Relaxed crystal structures

FePd2Te2 (P21/m), relaxed in r2SCAN:
{"group": "P2_1/m", "cell": {"a": 7.819, "b": 3.993, "c": 7.838, "beta": 121.98}, "sites": [["Fe", "2e", 0.1025, 0.25, -0.0022], ["Pd", "2e", 0.6294, 0.25, -0.0163], ["Pd", "2e", 0.0398, 0.25, 0.3097], ["Te", "2e", 0.2804, 0.75, 0.3014], ["Te", "2e", 0.7711, 0.75, 0.2683]]}

Th2Fe3Pd15 (P4/mmm), relaxed in r2SCAN:
{"group": "P4/mmm", "cell": {"a": 4.067, "c": 19.389}, "sites": [["Fe", "1a", 0, 0, 0], ["Fe", "2g", 0, 0, 0.4102], ["Th", "2g", 0, 0, 0.2042], ["Pd", "1c", 0.5, 0.5, 0], ["Pd", "2h", 0.5, 0.5, 0.2037], ["Pd", "2h", 0.5, 0.5, 0.4066], ["Pd", "4i", 0, 0.5, 0.094], ["Pd", "4i", 0, 0.5, 0.3132], ["Pd", "2e", 0, 0.5, 0.5]]}
